Relaxed surfaces of La2GeSiBeAl (P63mc)

Miller indices refer to the conventional cell with roughly a = 4.2 Å, c = 17.5 Å. A slab's termination, or an adsorbate's site, needn't be the most stable one. Unless it was free, the lattice is the bulk crystal's, which may come from another functional.

A (10-14) slab (8 Al, 8 Be, 8 Ge, 16 La and 8 Si atoms), relaxed in r2SCAN with the first 24 atoms held:
48
Lattice="4.1535 0 0 0 22.9226 0 0 0 25.1383" pbc="T T F"
Al 0 9.003 10.62
Be 2.077 3.407 10.729
Ge 2.077 14.819 10.689
Si 0 20.668 10.785
La 0 5.821 11.135
La 0 17.283 11.135
La 2.077 0.174 11.203
La 2.077 11.636 11.203
Ge 0 2.605 11.623
Al 2.077 19.712 11.554
Si 2.077 8.454 11.718
Be 0 14.115 11.662
Al 2.077 6.745 13.42
Be 0 1.149 13.529
Ge 0 12.562 13.49
Si 2.077 18.41 13.585
La 2.077 3.563 13.935
La 2.077 15.025 13.935
La 0 9.378 14.003
La 0 20.839 14.003
Ge 2.077 0.348 14.423
Al 0 17.454 14.354
Si 0 6.196 14.518
Be 2.077 11.858 14.462
Al 2.077 11.598 7.822
Si 2.077 0.199 8.043
Ge 0 17.184 8.109
Be 0 5.702 8.275
La 2.077 19.452 8.29
La 0 2.425 8.413
La 2.077 8.07 8.399
La 0 13.998 8.374
Al 0 22.046 8.702
Ge 2.077 4.85 8.822
Si 0 10.717 8.866
Be 2.077 16.464 8.979
Be 2.077 21.691 16.182
Al 0 4.475 16.305
Ge 2.077 10.316 16.302
Si 0 16.059 16.363
La 0 1.268 16.747
La 0 12.744 16.72
La 2.077 7.094 16.755
La 2.077 18.666 16.808
Be 0 9.489 16.873
Ge 0 20.945 17.022
Si 2.077 3.601 17.18
Al 2.077 15.081 17.291

A (0001) slab (2 Al, 2 Be, 2 Ge, 4 La and 2 Si atoms), relaxed in r2SCAN with the first 6 atoms held:
12
Lattice="4.1535 0 0 -2.0767 3.597 0 0 0 31.331" pbc="T T F"
Ge 0 2.398 12.391
Be 2.077 1.199 12.454
La 0 0 14.589
Al 2.077 1.199 16.742
Si 0 2.398 17.004
La 0 0 19.157
Al 0 2.398 7.767
Si 2.077 1.199 8.122
La 0 0 10.239
Ge 2.077 1.199 21.318
Be 0 2.398 21.52
La 0 0 23.391

A (10-13) slab (8 Al, 8 Be, 8 Ge, 16 La and 8 Si atoms), relaxed in r2SCAN with the first 19 atoms held:
48
Lattice="4.1535 0 0 2.0767 20.8536 0 0 0 28.2978" pbc="T T F"
La 4.153 7.64 11.836
Si 2.077 10.327 12.06
Si 2.077 20.444 12.573
La 2.077 2.053 12.661
Ge 4.153 4.519 12.751
Ge 4.153 14.635 13.264
La 2.077 17.136 13.375
Al 4.153 19.599 13.463
Al 2.077 8.862 13.976
La 4.153 11.549 14.2
Be 2.077 14.068 14.322
Be 4.153 3.331 14.835
La 2.077 5.778 14.914
Si 4.153 8.466 15.138
La 4.153 0.192 15.739
Si 4.153 18.582 15.651
Ge 2.077 2.657 15.829
Ge 2.077 12.774 16.342
La 4.153 15.275 16.453
Al 2.077 12.467 7.549
La 2.077 9.454 8.843
Si 4.153 12.103 8.855
Be 4.153 7.067 9.044
Si 2.077 1.613 9.512
La 4.153 3.876 9.593
Ge 2.077 6.314 9.682
Al 4.153 0.682 10.345
La 4.153 18.899 10.252
Ge 2.077 16.67 10.387
Al 4.153 10.839 10.922
La 2.077 13.463 10.968
Be 4.153 16.049 11.347
Be 2.077 5.122 11.752
Al 2.077 17.783 16.607
Al 4.153 6.973 17.109
La 2.077 9.636 17.203
Be 4.153 12.276 17.397
Be 2.077 1.329 17.789
La 4.153 3.86 17.953
Si 2.077 6.368 18.339
Ge 4.153 0.715 18.727
Si 2.077 16.614 18.743
La 4.153 19.278 18.824
Ge 4.153 10.923 19.343
La 2.077 13.367 19.497
Al 4.153 15.755 19.786
Be 2.077 10.146 20.045
La 4.153 7.932 20.163

A (11-28) slab (14 Al, 14 Be, 14 Ge, 28 La and 14 Si atoms), relaxed in r2SCAN with the first 36 atoms held:
84
Lattice="7.1941 0 0 0 24.3814 0 0 0 24.9382" pbc="T T F"
Ge 4.796 2.45 10.935
La 3.597 5.473 10.912
Al 2.398 8.464 10.86
Ge 2.398 14.64 10.935
La 3.597 17.664 10.912
Al 4.796 20.655 10.86
Be 2.398 2.495 10.978
Si 4.796 8.656 11.038
La 3.597 11.647 10.986
Be 4.796 14.686 10.978
Si 2.398 20.847 11.038
La 3.597 23.838 10.986
La 0 4.058 12.432
Al 5.995 7.049 12.38
La 0 16.249 12.432
Al 1.199 19.24 12.38
Ge 1.199 1.034 12.455
Be 5.995 1.08 12.498
La 0 10.232 12.506
Ge 5.995 13.225 12.455
Be 1.199 13.271 12.498
La 0 22.423 12.506
Si 1.199 7.241 12.558
Si 5.995 19.431 12.558
Al 2.398 5.634 13.9
Al 4.796 17.825 13.9
La 3.597 2.643 13.952
La 3.597 8.817 14.026
Ge 2.398 11.81 13.975
Be 4.796 11.856 14.017
La 3.597 14.833 13.952
La 3.597 21.007 14.026
Be 2.398 24.046 14.017
Ge 4.796 24.001 13.975
Si 4.796 5.826 14.078
Si 2.398 18.016 14.078
La 3.634 8.276 7.944
Al 2.371 11.613 7.883
La 3.56 20.466 7.944
Al 4.823 23.803 7.883
La 3.591 2.355 7.987
Ge 4.744 5.334 8.028
Si 4.776 11.669 8.048
La 3.603 14.545 7.987
Ge 2.45 17.525 8.028
Si 2.418 23.86 8.048
Be 2.536 5.275 8.318
Be 4.658 17.466 8.318
Al 5.991 9.9 9.201
Al 1.203 22.09 9.201
La 0.039 0.845 9.441
Ge 1.176 3.819 9.431
La 7.146 6.832 9.366
Si 1.252 10.018 9.401
La 7.155 13.036 9.441
Ge 6.018 16.009 9.431
La 0.048 19.023 9.366
Si 5.942 22.209 9.401
Be 5.977 3.951 9.529
Be 1.218 16.142 9.529
Be 1.219 10.37 15.436
Be 5.975 22.561 15.436
La 7.167 1.261 15.497
Ge 6.018 10.472 15.49
La 0.027 13.451 15.497
Ge 1.176 22.663 15.49
Al 5.985 4.305 15.618
Si 1.25 4.38 15.645
La 0.044 7.471 15.552
Al 1.209 16.496 15.618
Si 5.944 16.571 15.645
La 7.15 19.662 15.552
Be 4.647 9.074 16.639
Be 2.547 21.264 16.639
Si 4.77 2.684 16.95
Ge 2.445 8.96 16.907
Si 2.424 14.875 16.95
Ge 4.749 21.15 16.907
Al 2.362 2.669 17.039
La 3.56 6 16.965
La 3.564 11.974 16.955
Al 4.832 14.86 17.039
La 3.634 18.191 16.965
La 3.63 24.165 16.955
